Relaxed point defects in Ti3N2 (R-3c)

Each is one defect in a periodic cell, named by the atoms that it adds and removes. Nearby atoms may have rearranged, and its site needn't be the most stable one. Unless it was free, the lattice is the bulk crystal's, which may come from another functional.

Cu in place of one Ti atom (CuN32Ti47), relaxed in r2SCAN:
80
Lattice="5.1705 8.9555 0 0 -17.9111 0 0 -29.8518 -9.6089" pbc="T T T"
N 2.568 -40.307 -9.509
N 0.009 -35.815 -9.506
N 5.165 -35.831 -9.502
N 2.576 -31.341 -9.499
Ti 0.824 -40.344 -8.404
Ti 0.913 -37.306 -8.409
Ti 3.418 -35.864 -8.403
Ti 0.831 -34.273 -8.397
Ti 3.489 -32.834 -8.398
Ti 0.816 -31.368 -8.415
Ti 3.437 -29.784 -8.429
Ti 0.91 -28.379 -8.411
Ti 3.43 -26.88 -8.44
Ti 0.828 -25.337 -8.403
Ti 3.493 -23.881 -8.411
Ti 3.378 -20.85 -8.431
N 5.128 -20.909 -7.353
N 2.589 -34.328 -7.301
N 5.148 -29.853 -7.305
N 2.586 -25.37 -7.313
N 0.023 -32.793 -7.088
N 2.609 -28.381 -7.13
N 0 -23.883 -7.097
N 2.599 -19.405 -7.096
Ti 1.779 -32.875 -5.987
Cu 1.918 -29.852 -6.006
Ti 4.314 -28.383 -6.009
Ti 1.779 -26.828 -6.024
Ti 4.27 -25.367 -6.015
Ti 1.76 -23.922 -6.009
Ti 4.376 -22.307 -6.001
Ti 1.659 -20.896 -6.006
Ti 4.376 -19.485 -6.01
Ti 1.76 -17.871 -6.002
Ti 4.27 -16.425 -5.996
Ti 4.314 -13.409 -6.002
N 0.023 -26.91 -4.924
N 2.599 -22.387 -4.915
N 0 -17.91 -4.914
N 2.609 -13.411 -4.882
N 2.589 -25.375 -4.71
N 5.128 -20.884 -4.659
N 2.586 -16.423 -4.698
N 5.148 -11.94 -4.706
Ti 0.831 -25.431 -3.614
Ti 0.913 -22.398 -3.602
Ti 3.378 -20.943 -3.58
Ti 0.824 -19.36 -3.607
Ti 3.493 -17.911 -3.6
Ti 0.828 -16.455 -3.608
Ti 3.43 -14.913 -3.571
Ti 0.91 -13.414 -3.6
Ti 3.437 -12.008 -3.582
Ti 0.816 -10.425 -3.596
Ti 3.489 -8.959 -3.613
Ti 3.418 -5.928 -3.609
N 0.009 -23.889 -2.505
N 2.568 -19.396 -2.502
N 2.576 -10.452 -2.512
N 5.165 -5.962 -2.509
N 2.583 -13.445 -2.285
N 5.163 -8.952 -2.304
N 2.572 -4.481 -2.296
N 5.163 -0.005 -2.302
Ti 1.742 -17.951 -1.202
Ti 1.662 -14.926 -1.201
Ti 4.335 -13.476 -1.197
Ti 1.742 -11.9 -1.2
Ti 4.243 -10.446 -1.205
Ti 1.735 -9.011 -1.207
Ti 4.325 -7.419 -1.205
Ti 1.671 -5.97 -1.201
Ti 4.325 -4.522 -1.198
Ti 1.735 -2.93 -1.195
Ti 4.243 -1.495 -1.197
Ti 4.335 1.535 -1.205
N 2.572 -7.46 -0.106
N 5.163 -2.989 -0.098
N 2.583 1.505 -0.117
N 5.163 5.976 -0.101

Cu in place of one N atom (CuN31Ti48), relaxed in r2SCAN:
80
Lattice="5.1705 8.9555 0 0 -17.9111 0 0 -29.8518 -9.6089" pbc="T T T"
N 2.533 -40.343 -9.516
N 0.003 -35.821 -9.528
N 5.162 -35.75 -9.516
N 2.655 -31.368 -9.516
Ti 0.772 -40.337 -8.408
Ti 0.838 -37.305 -8.387
Ti 3.426 -35.903 -8.382
Ti 0.871 -34.355 -8.387
Ti 3.53 -32.896 -8.408
Ti 1.057 -31.722 -8.387
Ti 3.39 -29.788 -8.382
Ti 1.097 -28.001 -8.386
Ti 3.471 -26.846 -8.387
Ti 0.878 -25.273 -8.408
Ti 3.534 -23.859 -8.383
Ti 3.025 -20.871 -8.386
Cu 0.003 -29.85 -8.247
N 2.62 -34.379 -7.287
N 5.113 -29.852 -7.287
N 2.617 -25.319 -7.287
N 0.029 -32.901 -7.063
N 2.632 -28.303 -7.063
N 0.003 -23.88 -7.09
N 2.519 -19.391 -7.063
Ti 1.778 -32.917 -5.978
Ti 1.717 -29.834 -5.983
Ti 4.336 -28.391 -5.967
Ti 1.772 -26.78 -5.978
Ti 4.271 -25.376 -5.967
Ti 1.755 -23.905 -5.989
Ti 4.33 -22.386 -5.984
Ti 1.63 -20.898 -5.978
Ti 4.302 -19.418 -5.984
Ti 1.744 -17.872 -5.967
Ti 4.276 -16.429 -5.989
Ti 4.32 -13.395 -5.989
N 0.013 -26.874 -4.905
N 2.592 -22.374 -4.905
N 0.003 -17.909 -4.85
N 2.575 -13.435 -4.905
N 0.003 -29.85 -4.796
N 2.59 -25.362 -4.673
N 2.597 -16.423 -4.673
N 5.164 -11.943 -4.673
Ti 0.832 -25.418 -3.598
Ti 0.921 -22.393 -3.598
Ti 3.433 -20.941 -3.615
Ti 0.825 -19.362 -3.554
Ti 3.496 -17.924 -3.591
Ti 0.85 -16.471 -3.554
Ti 3.427 -14.873 -3.598
Ti 0.914 -13.423 -3.615
Ti 3.414 -11.971 -3.591
Ti 0.833 -10.408 -3.615
Ti 3.504 -8.939 -3.553
Ti 3.44 -5.921 -3.591
N 0.003 -23.88 -2.514
N 2.585 -19.403 -2.495
N 0.006 -14.926 -2.495
N 2.589 -10.443 -2.495
N 2.595 -13.418 -2.309
N 2.597 -4.489 -2.309
N 5.158 0 -2.309
N 0.003 -17.909 -2.233
Ti 1.686 -14.895 -1.222
Ti 4.352 -13.471 -1.202
Ti 1.744 -11.894 -1.212
Ti 1.722 -9.004 -1.222
Ti 1.672 -5.984 -1.202
Ti 4.342 -4.513 -1.212
Ti 1.772 -2.963 -1.222
Ti 4.264 -1.498 -1.212
Ti 4.326 1.549 -1.202
Ti 1.75 -17.96 -1.143
Ti 4.256 -10.441 -1.143
Ti 4.344 -7.415 -1.143
N 0.003 -11.939 -0.117
N 2.538 -7.451 -0.097
N 0.019 -3.032 -0.098
N 2.622 1.533 -0.097
